Relaxed surfaces of ZrNI (R-3m)

Miller indices refer to the conventional cell with roughly a = 3.7 Å, c = 31.8 Å. A slab's termination, or an adsorbate's site, needn't be the most stable one. Unless it was free, the lattice is the bulk crystal's, which may come from another functional.

A (0001) slab (2 I, 2 N and 2 Zr atoms), relaxed in r2SCAN+rVV10:
6
Lattice="3.7281 0 0 -1.8641 3.2287 0 0 0 21.9481" pbc="T T F"
I 0 0 7.502
Zr 1.864 1.076 9.703
N 0 2.152 10.107
N 1.864 1.076 11.841
Zr 0 2.152 12.245
I 0 0 14.446

A (0001) slab (4 I, 4 N and 4 Zr atoms), relaxed in r2SCAN+rVV10 with the first 8 atoms held:
12
Lattice="3.7281 0 0 -1.8641 3.2287 0 0 0 32.5721" pbc="T T F"
N 0 2.152 10.107
N 1.864 1.076 11.841
Zr 0 2.152 12.244
I 0 0 14.448
I 0 2.152 18.124
Zr 0 0 20.328
N 1.864 1.076 20.731
N 0 0 22.465
I 0 0 7.502
Zr 1.864 1.076 9.703
Zr 1.864 1.076 22.869
I 0 2.152 25.07
